Relaxed point defects in Ba2MgSe3 (Pnma)

Each is one defect in a periodic cell, named by the atoms that it adds and removes. Nearby atoms may have rearranged, and its site needn't be the most stable one. Unless it was free, the lattice is the bulk crystal's, which may come from another functional.

Se in place of one Ba atom (Ba23Mg12Se37, charge +2), relaxed in r2SCAN+rVV10:
72
Lattice="-9.1995 -4.4779 0 -9.1995 8.9559 0 0 -4.4779 -17.8233" pbc="T T T"
Ba -11.387 1.113 -17.061
Ba -11.383 -3.369 -17.034
Ba -2.15 -3.347 -16.988
Se -8.039 -7.841 -16.469
Se -8.07 -3.383 -16.533
Se -8.085 1.108 -16.535
Se -4.536 -5.604 -16.06
Se -13.784 -1.132 -16.07
Se -4.558 -1.127 -16.072
Mg -5.754 -3.368 -15.49
Mg -5.778 1.094 -15.471
Mg -14.936 1.127 -15.389
Ba -8.487 -1.168 -14.085
Ba -8.471 3.378 -14.004
Ba -8.474 -5.603 -13.938
Se -10.917 -3.359 -13.764
Se -10.953 1.085 -13.784
Se -1.663 -3.36 -13.698
Se -6.28 -3.337 -12.976
Se -6.343 1.076 -12.955
Ba -13.141 -1.169 -12.775
Se -15.478 1.114 -12.841
Ba -3.867 -1.136 -12.699
Ba -13.077 3.399 -12.742
Mg -10.112 1.069 -11.473
Mg -10.42 -3.373 -11.267
Mg -10.298 5.604 -11.177
Se -9.231 -5.546 -10.603
Se -9.188 -1.124 -10.642
Se -9.285 3.25 -10.595
Se -3.477 -3.418 -10.145
Se -12.71 -3.245 -10.141
Se -12.815 1.126 -10.133
Ba -6.822 -3.398 -9.79
Ba -6.792 1.142 -9.741
Se -15.09 1.095 -9.395
Ba -11.416 -1.165 -8.074
Ba -2.464 -1.103 -8.147
Ba -11.519 3.386 -8.082
Se -14.978 2.964 -7.864
Se -14.943 -0.752 -7.835
Se -5.729 -1.124 -7.644
Se -9.142 -3.375 -7.166
Se -9.146 1.147 -7.162
Se -9.375 5.599 -7.148
Mg -17.345 3.263 -6.616
Mg -8.107 3.465 -6.606
Mg -7.977 -1.12 -6.529
Ba -5.329 -3.285 -4.999
Ba -5.329 1.047 -4.995
Se -12.167 -1.156 -4.895
Ba -14.504 1.115 -4.947
Se -12.19 3.378 -4.887
Se -2.91 -1.114 -4.825
Se -7.486 3.346 -4.151
Se -16.676 3.358 -4.16
Se -7.541 -1.112 -4.015
Ba -9.915 -3.37 -3.796
Ba -9.947 1.12 -3.811
Ba -9.928 5.599 -3.792
Mg -12.642 -1.146 -2.326
Mg -3.412 -1.109 -2.298
Mg -12.649 3.358 -2.339
Se -13.84 1.11 -1.733
Se -4.657 1.107 -1.731
Se -13.836 5.601 -1.742
Se -10.337 -1.129 -1.308
Se -10.33 3.346 -1.329
Se -10.296 7.852 -1.284
Ba -7.031 3.34 -0.776
Ba -7.024 -1.146 -0.735
Ba -16.215 3.362 -0.749

Se in place of one Ba atom (Ba23Mg12Se37, charge -2), loosely relaxed in r2SCAN+rVV10:
72
Lattice="-9.1995 -4.4779 0 -9.1995 8.9559 0 0 -4.4779 -17.8233" pbc="T T T"
Ba -11.383 -3.335 -17.028
Ba -2.174 -3.311 -17.022
Ba -11.383 1.144 -17.036
Se -8.071 -7.803 -16.587
Se -8.043 -3.345 -16.557
Se -8.057 1.126 -16.577
Se -4.531 -5.565 -16.136
Se -13.764 -1.099 -16.131
Se -4.556 -1.098 -16.103
Mg -5.73 -3.35 -15.485
Mg -5.75 1.147 -15.506
Mg -14.96 1.157 -15.494
Ba -8.464 -5.573 -13.972
Ba -8.462 -1.117 -14.044
Ba -8.466 3.399 -14.006
Se -10.928 -3.289 -13.812
Se -1.685 -3.318 -13.787
Se -10.889 1.077 -13.84
Se -6.24 -3.336 -12.992
Se -6.283 1.112 -13.018
Se -15.483 1.184 -13.043
Ba -3.842 -1.097 -12.707
Ba -13.044 3.325 -12.653
Ba -13.201 -1.04 -12.64
Mg -10.388 -3.327 -11.309
Mg -10.372 1.061 -11.318
Mg -1.09 -3.308 -11.242
Se -9.335 3.329 -10.833
Se -9.239 -5.511 -10.697
Se -9.085 -1.154 -10.725
Se -12.672 -3.3 -10.207
Se -3.447 -3.325 -10.212
Se -12.603 1.079 -10.205
Ba -6.759 -3.544 -9.696
Ba -6.776 1.091 -9.734
Se -6.913 4.084 -9.123
Ba -11.418 -1.073 -8.2
Ba -11.652 3.337 -8.166
Ba -2.434 -1.078 -8.137
Se -5.73 -1.159 -7.624
Se -14.9 3.345 -7.542
Se -14.504 -1.005 -7.4
Se -9.215 -3.365 -7.133
Se -9.126 1.15 -7.14
Se -9.51 5.675 -6.994
Mg -7.979 3.546 -6.801
Mg -8.009 -1.132 -6.558
Mg -17.234 3.277 -6.622
Ba -5.335 -3.376 -5.117
Ba -5.385 1.124 -5.093
Ba -14.514 1.209 -5.046
Se -12.123 -1.105 -4.862
Se -2.979 -1.07 -4.819
Se -12.109 3.37 -4.805
Se -7.553 3.424 -4.16
Se -7.535 -1.124 -4.034
Se -16.761 3.384 -4.038
Ba -9.914 1.161 -3.855
Ba -9.951 -3.35 -3.823
Ba -9.967 5.634 -3.785
Mg -12.647 -1.093 -2.365
Mg -3.474 -1.082 -2.328
Mg -12.641 3.371 -2.319
Se -13.849 1.134 -1.72
Se -4.676 1.165 -1.746
Se -13.845 5.615 -1.737
Se -10.347 -1.078 -1.3
Se -10.333 3.365 -1.268
Se -10.369 7.885 -1.267
Ba -7.028 -1.106 -0.795
Ba -16.236 3.379 -0.8
Ba -7.036 3.379 -0.839

Se in place of one Ba atom (Ba23Mg12Se37, charge -4), loosely relaxed in r2SCAN+rVV10:
72
Lattice="-9.1995 -4.4779 0 -9.1995 8.9559 0 0 -4.4779 -17.8233" pbc="T T T"
Ba -11.258 -3.414 -16.931
Ba -2.023 -3.306 -16.926
Ba -11.218 1.128 -16.906
Se -8.01 -7.858 -16.686
Se -4.377 -5.465 -16.54
Se -7.973 -3.391 -16.472
Se -7.983 1.08 -16.527
Se -13.615 -1.257 -16.364
Mg -14.738 1.141 -16.157
Se -4.469 -1.141 -16.069
Mg -5.62 -3.441 -15.495
Mg -5.668 1.116 -15.515
Ba -8.306 -1.172 -13.949
Se -10.657 1.035 -13.758
Se -14.805 1.283 -13.766
Se -10.787 -3.299 -13.736
Se -1.576 -3.344 -13.697
Ba -8.202 3.61 -13.567
Ba -8.196 -5.807 -13.486
Se -6.033 -3.382 -12.971
Se -6.15 1.076 -13.011
Ba -13.112 -1.054 -12.81
Ba -3.646 -1.134 -12.607
Ba -12.778 3.313 -12.548
Mg -10.475 -3.136 -11.197
Mg -10.472 0.836 -11.201
Se -16.585 1.07 -11.073
Mg -9.883 5.603 -10.838
Se -9.001 -1.147 -10.574
Se -9.577 3.019 -10.554
Se -9.48 -5.247 -10.448
Se -12.8 -3.229 -10.181
Se -12.776 0.905 -10.208
Se -3.308 -3.347 -10.114
Ba -6.744 -3.559 -9.725
Ba -6.861 1.463 -9.734
Ba -11.741 -1.117 -8.075
Ba -2.545 -1.04 -8.086
Ba -11.766 3.226 -8.14
Se -5.845 -1.08 -7.678
Se -14.962 3.372 -7.506
Se -5.778 3.384 -7.464
Se -9.324 -3.355 -7.057
Se -9.322 1.141 -7.067
Se -9.519 5.596 -7.044
Mg -17.321 3.272 -6.675
Mg -8.119 -1.11 -6.605
Mg -8.129 3.459 -6.605
Ba -5.425 -3.369 -5.099
Ba -14.608 1.128 -5.106
Ba -5.445 1.146 -5.107
Se -12.158 -1.116 -4.827
Se -3.067 -1.108 -4.732
Se -12.219 3.354 -4.736
Se -7.609 -1.116 -4.061
Se -16.836 3.335 -4.078
Se -7.639 3.398 -4.027
Ba -10.007 -3.38 -3.8
Ba -10.004 1.145 -3.808
Ba -10.057 5.605 -3.779
Mg -12.686 -1.111 -2.342
Mg -3.531 -1.1 -2.166
Mg -12.692 3.326 -2.207
Se -13.906 1.073 -1.777
Se -4.72 1.183 -1.815
Se -13.928 5.568 -1.67
Se -10.374 -1.098 -1.306
Se -10.366 7.834 -1.264
Se -10.349 3.339 -1.228
Ba -7.102 -1.063 -0.833
Ba -16.297 3.267 -0.842
Ba -7.024 3.327 -0.765

Se in place of one Ba atom (Ba23Mg12Se37, charge +1, atomic moments summing to 0.6 μB), loosely relaxed in r2SCAN+rVV10:
72
Lattice="-9.1995 -4.4779 0 -9.1995 8.9559 0 0 -4.4779 -17.8233" pbc="T T T"
Ba -11.387 -3.369 -17.037
Ba -2.162 -3.346 -17.008
Ba -11.397 1.118 -17.04
Se -8.07 -7.839 -16.553
Se -8.073 -3.378 -16.545
Se -8.098 1.11 -16.533
Se -4.543 -5.591 -16.118
Se -13.784 -1.135 -16.125
Se -4.555 -1.125 -16.09
Mg -5.756 -3.363 -15.514
Mg -14.97 1.131 -15.464
Mg -5.775 1.1 -15.5
Ba -8.49 -1.152 -14.066
Ba -8.474 -5.611 -13.971
Ba -8.452 3.392 -14.001
Se -10.924 -3.334 -13.791
Se -1.668 -3.374 -13.734
Se -10.93 1.096 -13.731
Se -6.278 -3.329 -13.004
Se -15.464 1.135 -12.978
Se -6.318 1.067 -12.989
Ba -13.179 -1.141 -12.803
Ba -13.111 3.383 -12.77
Ba -3.842 -1.137 -12.706
Mg -10.155 1.108 -11.358
Mg -10.427 -3.343 -11.291
Mg -10.278 5.589 -11.207
Se -9.273 -5.529 -10.656
Se -9.157 -1.129 -10.647
Se -9.194 3.298 -10.609
Se -12.68 1.086 -10.257
Se -3.466 -3.434 -10.184
Se -12.715 -3.247 -10.174
Ba -6.838 -3.437 -9.807
Ba -6.791 1.153 -9.764
Se -14.726 1.095 -8.9
Ba -2.467 -1.115 -8.178
Ba -11.458 -1.167 -8.087
Ba -11.517 3.371 -8.12
Se -5.747 -1.142 -7.668
Se -14.961 3.273 -7.653
Se -5.735 3.432 -7.641
Se -9.198 -3.38 -7.155
Se -9.178 1.133 -7.153
Se -9.368 5.593 -7.112
Mg -7.997 -1.135 -6.553
Mg -17.356 3.28 -6.565
Mg -8.13 3.438 -6.553
Ba -5.319 -3.338 -5.047
Ba -14.522 1.114 -4.964
Ba -5.333 1.08 -5.04
Se -12.139 -1.134 -4.872
Se -12.149 3.34 -4.863
Se -2.934 -1.112 -4.847
Se -16.72 3.352 -4.093
Se -7.519 3.35 -4.086
Se -7.524 -1.13 -4.045
Ba -9.935 -3.365 -3.792
Ba -9.939 1.11 -3.795
Ba -9.963 5.595 -3.775
Mg -12.649 -1.136 -2.335
Mg -3.448 -1.112 -2.324
Mg -12.653 3.347 -2.333
Se -4.667 1.12 -1.753
Se -13.849 5.591 -1.758
Se -13.856 1.105 -1.737
Se -10.346 -1.122 -1.303
Se -10.346 3.35 -1.294
Se -10.343 7.844 -1.282
Ba -7.035 -1.133 -0.775
Ba -16.243 3.349 -0.777
Ba -7.041 3.346 -0.778

Se in place of one Ba atom (Ba23Mg12Se37, charge -1, atomic moments summing to 0.6 μB), loosely relaxed in r2SCAN+rVV10:
72
Lattice="-9.1995 -4.4779 0 -9.1995 8.9559 0 0 -4.4779 -17.8233" pbc="T T T"
Ba -11.388 -3.353 -17.028
Ba -2.18 -3.336 -17.002
Ba -11.392 1.128 -17.025
Se -8.071 -7.826 -16.512
Se -8.062 -3.368 -16.535
Se -8.067 1.115 -16.544
Se -4.554 -5.597 -16.067
Se -13.769 -1.119 -16.087
Se -4.554 -1.125 -16.084
Mg -5.754 -3.365 -15.459
Mg -5.756 1.119 -15.482
Mg -14.962 1.116 -15.43
Ba -8.479 -1.134 -14.024
Ba -8.485 3.357 -13.964
Ba -8.488 -5.583 -13.939
Se -10.933 -3.312 -13.778
Se -10.91 1.08 -13.796
Se -1.675 -3.364 -13.731
Se -6.263 -3.343 -12.966
Se -6.288 1.078 -12.994
Se -15.517 1.145 -12.933
Ba -3.842 -1.125 -12.681
Ba -13.192 -1.08 -12.622
Ba -13.072 3.343 -12.639
Mg -10.383 -3.331 -11.273
Mg -10.328 1.051 -11.31
Mg -10.257 5.614 -11.188
Se -9.238 -5.521 -10.664
Se -9.104 -1.143 -10.67
Se -9.268 3.288 -10.665
Se -12.674 -3.302 -10.173
Se -3.435 -3.341 -10.194
Se -12.577 1.148 -10.162
Se -15.384 0.007 -9.976
Ba -6.788 1.196 -9.76
Ba -6.766 -3.51 -9.691
Ba -11.515 -1.088 -8.151
Ba -2.421 -1.094 -8.144
Ba -11.663 3.389 -8.103
Se -5.741 -1.093 -7.661
Se -5.731 3.606 -7.742
Se -14.897 3.373 -7.551
Se -9.185 1.165 -7.156
Se -9.234 -3.344 -7.142
Se -9.401 5.646 -7.084
Mg -8.094 3.498 -6.659
Mg -8.017 -1.11 -6.585
Mg -17.225 3.314 -6.625
Ba -5.341 -3.355 -5.113
Ba -5.357 1.105 -5.13
Ba -14.535 1.219 -5.095
Se -12.179 -1.098 -4.907
Se -2.955 -1.091 -4.836
Se -12.11 3.372 -4.805
Se -7.535 -1.103 -4.053
Se -7.495 3.391 -4.145
Se -16.756 3.384 -4.044
Ba -9.951 -3.347 -3.831
Ba -9.927 1.143 -3.838
Ba -9.947 5.627 -3.8
Mg -12.67 -1.106 -2.38
Mg -3.462 -1.105 -2.335
Mg -12.643 3.368 -2.317
Se -4.677 1.135 -1.767
Se -13.86 1.129 -1.739
Se -13.851 5.606 -1.73
Se -10.365 -1.108 -1.314
Se -10.325 3.359 -1.278
Se -10.363 7.87 -1.264
Ba -7.034 -1.131 -0.771
Ba -16.237 3.373 -0.771
Ba -7.027 3.356 -0.796

Se in place of one Ba atom (Ba23Mg12Se37, charge -3, atomic moments summing to 0.6 μB), relaxed in r2SCAN+rVV10:
72
Lattice="-9.1995 -4.4779 0 -9.1995 8.9559 0 0 -4.4779 -17.8233" pbc="T T T"
Ba -11.34 -3.345 -16.973
Ba -2.07 -3.313 -16.958
Ba -11.297 1.141 -16.991
Se -8.022 -7.812 -16.611
Se -7.994 -3.376 -16.501
Se -8.019 1.113 -16.526
Se -4.402 -5.51 -16.291
Se -13.723 -1.144 -16.186
Se -4.476 -1.119 -16.079
Mg -14.839 1.201 -15.748
Mg -5.646 -3.382 -15.476
Mg -5.71 1.113 -15.486
Ba -8.395 -1.159 -13.981
Ba -8.387 -5.559 -13.887
Se -10.9 -3.272 -13.756
Se -10.832 0.984 -13.811
Ba -8.345 3.434 -13.754
Se -1.53 -3.322 -13.678
Se -15.172 1.426 -13.34
Se -6.103 -3.358 -12.978
Se -6.223 1.015 -13.001
Ba -13.297 -1.043 -12.7
Ba -3.726 -1.13 -12.625
Ba -12.812 3.345 -12.554
Mg -10.536 0.759 -11.269
Mg -10.407 -3.254 -11.228
Mg -9.891 5.581 -11.062
Se -16.547 0.15 -10.92
Se -9.223 -5.395 -10.625
Se -9.032 -1.175 -10.613
Se -9.767 3.006 -10.634
Se -12.723 -3.29 -10.192
Se -3.299 -3.312 -10.158
Se -12.794 0.917 -10.175
Ba -6.692 -3.456 -9.712
Ba -6.897 1.495 -9.737
Ba -11.701 -1.124 -8.082
Ba -2.444 -1.064 -8.13
Ba -11.757 3.265 -8.126
Se -5.777 -1.047 -7.666
Se -14.941 3.379 -7.543
Se -5.718 3.364 -7.44
Se -9.26 -3.345 -7.101
Se -9.285 1.162 -7.089
Se -9.437 5.603 -7.056
Mg -8.06 -1.081 -6.61
Mg -17.268 3.292 -6.636
Mg -8.068 3.459 -6.58
Ba -5.372 -3.348 -5.128
Ba -14.561 1.136 -5.107
Ba -5.383 1.155 -5.092
Se -12.115 -1.098 -4.798
Se -2.981 -1.085 -4.801
Se -12.162 3.365 -4.774
Se -7.556 -1.104 -4.058
Se -16.768 3.362 -4.051
Se -7.58 3.405 -4.003
Ba -9.946 -3.35 -3.814
Ba -9.95 1.153 -3.808
Ba -9.987 5.622 -3.791
Mg -12.643 -1.097 -2.315
Mg -3.465 -1.088 -2.281
Mg -12.661 3.359 -2.281
Se -13.859 1.117 -1.72
Se -4.656 1.165 -1.742
Se -13.862 5.607 -1.722
Se -10.334 -1.079 -1.268
Se -10.339 7.872 -1.269
Se -10.341 3.358 -1.241
Ba -7.027 -1.084 -0.818
Ba -16.241 3.339 -0.793
Ba -7.01 3.356 -0.765

Se in place of one Mg atom (Ba24Mg11Se37, charge +2), relaxed in r2SCAN+rVV10:
72
Lattice="-9.1995 -4.4779 0 -9.1995 8.9559 0 0 -4.4779 -17.8233" pbc="T T T"
Ba -11.346 -3.386 -17.064
Ba -2.325 -3.313 -17.07
Ba -11.374 1.121 -17.049
Se -8.089 -3.371 -16.551
Se -7.862 -7.866 -16.517
Se -8.09 1.118 -16.542
Se -4.618 -5.448 -16.062
Se -13.787 -1.268 -16.06
Se -4.566 -1.112 -16.067
Se -14.873 1.097 -15.546
Mg -5.844 -3.242 -15.427
Mg -5.829 1.019 -15.433
Ba -8.501 -5.513 -14.029
Ba -8.514 -1.115 -13.984
Ba -8.528 3.26 -14.019
Se -10.882 -3.373 -13.768
Se -1.617 -3.347 -13.839
Se -10.946 1.111 -13.785
Se -15.402 1.113 -13.21
Se -6.297 -3.358 -12.938
Se -6.295 1.13 -12.939
Ba -13.013 -1.2 -12.677
Ba -3.874 -1.122 -12.707
Ba -13.014 3.439 -12.709
Mg -1.131 -3.342 -11.286
Mg -10.395 1.122 -11.258
Mg -10.336 -3.385 -11.235
Se -9.08 -5.623 -10.711
Se -9.197 -1.111 -10.668
Se -9.145 3.366 -10.718
Se -12.749 1.13 -10.26
Se -12.647 -3.394 -10.192
Se -3.429 -3.352 -10.224
Ba -6.77 -3.342 -9.675
Ba -6.792 1.108 -9.675
Ba -16.02 1.114 -9.571
Ba -11.643 -1.119 -8.124
Ba -2.424 -1.136 -8.097
Ba -11.635 3.351 -8.125
Se -5.735 -1.119 -7.612
Se -5.749 3.345 -7.604
Se -14.943 3.371 -7.605
Se -9.26 -3.361 -7.184
Se -9.271 1.12 -7.183
Se -9.238 5.591 -7.155
Mg -8.057 -1.12 -6.581
Mg -17.254 3.372 -6.552
Mg -8.057 3.334 -6.535
Ba -5.333 -3.35 -5.09
Ba -14.528 1.111 -5.088
Ba -5.324 1.11 -5.101
Se -12.124 3.369 -4.852
Se -12.113 -1.128 -4.843
Se -2.91 -1.135 -4.822
Se -7.537 -1.115 -4.07
Se -16.723 3.356 -4.051
Se -7.52 3.345 -4.037
Ba -9.922 -3.361 -3.826
Ba -9.938 1.124 -3.822
Ba -9.918 5.589 -3.803
Mg -12.619 -1.129 -2.353
Mg -12.627 3.365 -2.355
Mg -3.406 -1.125 -2.331
Se -13.804 1.109 -1.728
Se -4.634 1.116 -1.735
Se -13.837 5.603 -1.673
Se -10.34 3.365 -1.265
Se -10.301 -1.173 -1.242
Se -10.305 7.896 -1.204
Ba -6.986 -1.053 -0.892
Ba -16.174 3.259 -0.885
Ba -7.027 3.354 -0.8

Se in place of one Mg atom (Ba24Mg11Se37, charge -2), loosely relaxed in r2SCAN+rVV10:
72
Lattice="-9.1995 -4.4779 0 -9.1995 8.9559 0 0 -4.4779 -17.8233" pbc="T T T"
Ba -1.979 -3.145 -17.108
Ba -11.382 -3.343 -17.004
Ba -11.744 1.136 -16.933
Se -8.134 -7.906 -16.558
Se -8.023 -3.374 -16.559
Se -8.122 1.058 -16.531
Se -13.742 -1.351 -16.103
Se -4.536 -1.142 -16.118
Se -5.763 -6.619 -16.04
Se -3.79 -5.11 -15.755
Mg -5.682 -3.42 -15.518
Mg -5.777 1.027 -15.504
Ba -8.305 -5.751 -14.014
Ba -8.475 -1.17 -14.035
Ba -8.393 3.369 -14.035
Se -10.815 -3.431 -13.766
Se -1.583 -3.356 -13.69
Se -10.852 1.065 -13.719
Se -6.258 -3.382 -12.985
Se -6.28 1.01 -12.97
Ba -3.817 -1.183 -12.773
Ba -13.15 -1.128 -12.832
Ba -13.14 3.237 -12.663
Se -15.578 0.98 -12.645
Mg -10.348 -3.392 -11.275
Mg -10.37 1.056 -11.23
Mg -10.3 5.565 -11.236
Se -9.156 -5.6 -10.565
Se -9.13 -1.17 -10.619
Se -9.193 3.286 -10.577
Se -12.665 -3.392 -10.225
Se -3.446 -3.4 -10.186
Se -12.655 1.044 -10.128
Ba -6.776 1.116 -9.751
Ba -6.767 -3.389 -9.741
Ba -16.024 1.082 -9.593
Ba -2.427 -1.149 -8.151
Ba -11.635 -1.185 -8.139
Ba -11.628 3.319 -8.133
Se -5.756 -1.133 -7.658
Se -5.759 3.295 -7.587
Se -14.953 3.372 -7.6
Se -9.269 1.091 -7.163
Se -9.26 -3.384 -7.148
Se -9.272 5.577 -7.096
Mg -8.061 -1.14 -6.607
Mg -8.074 3.324 -6.553
Mg -17.26 3.345 -6.538
Ba -5.352 -3.363 -5.117
Ba -14.56 1.112 -5.108
Ba -5.364 1.09 -5.106
Se -12.152 -1.141 -4.892
Se -2.936 -1.119 -4.873
Se -12.143 3.355 -4.875
Se -7.559 -1.13 -4.111
Se -7.544 3.345 -4.049
Se -16.735 3.351 -4.03
Ba -9.944 -3.372 -3.81
Ba -9.966 1.144 -3.847
Ba -9.958 5.6 -3.747
Mg -12.693 -1.122 -2.387
Mg -12.665 3.349 -2.358
Mg -3.45 -1.108 -2.344
Se -13.88 1.104 -1.82
Se -4.668 1.115 -1.775
Se -13.872 5.602 -1.847
Se -10.357 -1.002 -1.421
Se -10.39 3.398 -1.268
Se -10.365 7.831 -1.28
Ba -7.123 -1.153 -0.848
Ba -7.051 3.351 -0.767
Ba -16.168 3.35 -0.658

Se in place of one Mg atom (Ba24Mg11Se37, charge +1, atomic moments summing to 0.6 μB), relaxed in r2SCAN+rVV10:
72
Lattice="-9.1995 -4.4779 0 -9.1995 8.9559 0 0 -4.4779 -17.8233" pbc="T T T"
Ba -11.29 -3.413 -17.069
Ba -2.298 -3.345 -17.055
Ba -11.475 1.174 -17.024
Se -8.05 -7.847 -16.556
Se -8.06 -3.346 -16.546
Se -8.082 1.152 -16.542
Se -4.541 -5.422 -16.092
Se -13.674 -1.298 -16.145
Se -4.543 -1.097 -16.079
Mg -5.767 -3.288 -15.462
Mg -5.797 1.043 -15.472
Se -15.151 0.686 -15.368
Ba -8.454 -5.514 -14.026
Ba -8.486 -1.109 -14.01
Ba -8.547 3.289 -13.985
Se -10.865 -3.355 -13.771
Se -1.62 -3.316 -13.798
Se -10.918 1.1 -13.773
Se -15.506 1.128 -12.963
Se -6.273 1.155 -12.969
Se -6.279 -3.323 -12.95
Ba -13.043 3.413 -12.791
Ba -13.015 -1.168 -12.677
Ba -3.857 -1.105 -12.72
Mg -1.139 -3.342 -11.271
Mg -10.387 1.124 -11.253
Mg -10.331 -3.367 -11.248
Se -9.104 -5.603 -10.681
Se -9.173 -1.106 -10.665
Se -9.162 3.358 -10.673
Se -12.643 -3.371 -10.196
Se -3.443 -3.358 -10.224
Se -12.721 1.128 -10.235
Ba -6.763 -3.342 -9.689
Ba -6.784 1.117 -9.689
Ba -16.017 1.115 -9.589
Ba -11.627 -1.118 -8.12
Ba -2.423 -1.128 -8.117
Ba -11.634 3.356 -8.129
Se -5.735 -1.112 -7.62
Se -5.744 3.35 -7.606
Se -14.941 3.371 -7.61
Se -9.251 -3.354 -7.178
Se -9.259 1.12 -7.167
Se -9.246 5.593 -7.16
Mg -8.046 -1.118 -6.563
Mg -17.256 3.368 -6.568
Mg -8.056 3.344 -6.543
Ba -5.327 -3.354 -5.101
Ba -14.522 1.112 -5.09
Ba -5.324 1.121 -5.102
Se -12.107 -1.116 -4.852
Se -2.915 -1.126 -4.855
Se -12.116 3.357 -4.86
Se -7.517 -1.118 -4.053
Se -16.726 3.352 -4.069
Se -7.526 3.358 -4.044
Ba -9.925 -3.359 -3.825
Ba -9.924 1.122 -3.804
Ba -9.935 5.592 -3.803
Mg -12.61 -1.121 -2.351
Mg -3.423 -1.117 -2.357
Mg -12.626 3.359 -2.355
Se -4.634 1.135 -1.777
Se -13.814 1.115 -1.741
Se -13.846 5.595 -1.741
Se -10.283 -1.17 -1.273
Se -10.348 3.386 -1.256
Se -10.324 7.867 -1.263
Ba -16.208 3.295 -0.885
Ba -6.918 -1.069 -0.802
Ba -7.025 3.368 -0.795

Se in place of one Mg atom (Ba24Mg11Se37, charge -1, atomic moments summing to 0.6 μB), relaxed in r2SCAN+rVV10:
72
Lattice="-9.1995 -4.4779 0 -9.1995 8.9559 0 0 -4.4779 -17.8233" pbc="T T T"
Ba -2.093 -3.209 -17.1
Ba -11.373 -3.366 -17.021
Ba -11.596 1.082 -16.962
Se -8.209 -7.952 -16.575
Se -8.012 -3.406 -16.536
Se -8.101 1.049 -16.527
Se -13.71 -1.35 -16.118
Se -4.523 -1.13 -16.095
Se -4.085 -5.236 -15.978
Se -15.144 2.061 -15.763
Mg -5.711 -3.318 -15.463
Mg -5.757 1.047 -15.497
Ba -8.435 -5.667 -13.984
Ba -8.472 -1.143 -14.014
Ba -8.396 3.359 -14.036
Se -10.841 -3.387 -13.761
Se -1.65 -3.38 -13.736
Se -10.851 1.11 -13.746
Se -6.264 -3.374 -12.964
Se -6.275 1.053 -12.966
Ba -13.119 -1.113 -12.85
Se -15.54 1.071 -12.8
Ba -3.837 -1.146 -12.739
Ba -13.083 3.309 -12.696
Mg -10.353 -3.364 -11.263
Mg -10.329 5.577 -11.253
Mg -10.358 1.087 -11.247
Se -9.165 -5.6 -10.611
Se -9.135 -1.141 -10.638
Se -9.161 3.324 -10.628
Se -12.664 -3.373 -10.22
Se -3.451 -3.383 -10.19
Se -12.661 1.082 -10.183
Ba -6.774 -3.374 -9.71
Ba -6.769 1.117 -9.727
Ba -15.998 1.106 -9.65
Ba -11.629 -1.152 -8.146
Ba -2.426 -1.133 -8.135
Ba -11.626 3.331 -8.129
Se -5.75 -1.128 -7.631
Se -5.749 3.329 -7.614
Se -14.948 3.362 -7.607
Se -9.25 -3.377 -7.151
Se -9.258 1.103 -7.165
Se -9.26 5.584 -7.134
Mg -8.057 -1.134 -6.575
Mg -8.058 3.339 -6.563
Mg -17.252 3.343 -6.538
Ba -5.343 -3.368 -5.095
Ba -14.548 1.102 -5.105
Ba -5.341 1.102 -5.105
Se -12.125 -1.144 -4.888
Se -2.931 -1.138 -4.86
Se -12.138 3.356 -4.856
Se -7.537 -1.13 -4.069
Se -7.538 3.337 -4.055
Se -16.719 3.345 -4.029
Ba -9.934 -3.39 -3.805
Ba -9.953 1.128 -3.831
Ba -9.936 5.595 -3.768
Mg -12.66 -1.134 -2.387
Mg -3.433 -1.124 -2.338
Mg -12.656 3.34 -2.34
Se -13.854 1.084 -1.807
Se -4.655 1.108 -1.772
Se -13.863 5.601 -1.768
Se -10.328 -1.063 -1.375
Se -10.361 3.37 -1.277
Se -10.349 7.817 -1.256
Ba -7.06 -1.166 -0.801
Ba -7.032 3.334 -0.78
Ba -16.147 3.306 -0.691

Ba in place of one Se atom (Ba25Mg12Se35, charge +2), relaxed in r2SCAN+rVV10:
72
Lattice="-9.1995 -4.4779 0 -9.1995 8.9559 0 0 -4.4779 -17.8233" pbc="T T T"
Ba -3.204 -3.296 -17.259
Ba -11.389 -3.388 -16.978
Ba -11.401 1.155 -16.974
Ba -9.202 -8.023 -16.792
Se -8.121 -3.52 -16.555
Se -8.091 1.411 -16.531
Se -13.625 -1.149 -16.05
Se -4.713 -5.622 -15.97
Se -4.87 -1.066 -15.958
Mg -15.092 1.008 -15.641
Mg -5.811 1.263 -15.41
Mg -5.957 -3.392 -15.313
Se -1.554 -3.36 -13.979
Ba -8.459 -1.086 -13.995
Ba -8.387 -5.501 -13.775
Se -10.837 -3.354 -13.732
Se -10.845 1.128 -13.729
Ba -8.384 3.236 -13.709
Se -15.484 1.104 -13.013
Se -6.224 1.097 -12.897
Se -6.268 -3.311 -12.847
Ba -13.034 -1.107 -12.693
Ba -3.823 -1.102 -12.695
Ba -13.059 3.327 -12.722
Mg -1.125 -3.371 -11.305
Mg -10.346 -3.33 -11.212
Mg -10.356 1.104 -11.203
Se -9.165 -5.612 -10.636
Se -9.123 -1.111 -10.647
Se -9.162 3.362 -10.592
Se -3.42 -3.381 -10.279
Se -12.647 -3.365 -10.177
Se -12.665 1.129 -10.193
Ba -15.953 1.133 -9.681
Ba -6.751 1.115 -9.653
Ba -6.764 -3.364 -9.639
Ba -2.388 -1.15 -8.149
Ba -11.587 -1.116 -8.131
Ba -11.596 3.363 -8.119
Se -5.701 -1.148 -7.62
Se -14.899 3.356 -7.599
Se -5.714 3.391 -7.625
Se -9.218 -3.377 -7.172
Se -9.198 1.122 -7.137
Se -9.226 5.604 -7.139
Mg -8.022 -1.141 -6.576
Mg -17.211 3.348 -6.552
Mg -8.02 3.38 -6.549
Ba -5.323 1.125 -5.239
Ba -5.278 -3.373 -5.118
Ba -14.482 1.115 -5.118
Se -12.042 -1.127 -4.864
Se -2.861 -1.113 -4.886
Se -12.052 3.343 -4.845
Se -7.487 -1.14 -4.059
Se -16.677 3.352 -4.024
Se -7.478 3.373 -4.034
Ba -9.869 -3.372 -3.871
Ba -9.852 1.122 -3.804
Ba -9.881 5.597 -3.801
Mg -12.599 -1.146 -2.429
Mg -3.405 -1.094 -2.448
Mg -12.519 3.346 -2.363
Se -4.825 1.141 -2.007
Se -13.709 5.621 -1.765
Se -13.713 1.068 -1.737
Se -10.295 3.364 -1.198
Se -10.377 8 -1.175
Se -10.335 -1.345 -1.118
Ba -6.851 -1.103 -0.884
Ba -15.87 3.277 -0.896
Ba -7.101 3.408 -0.743
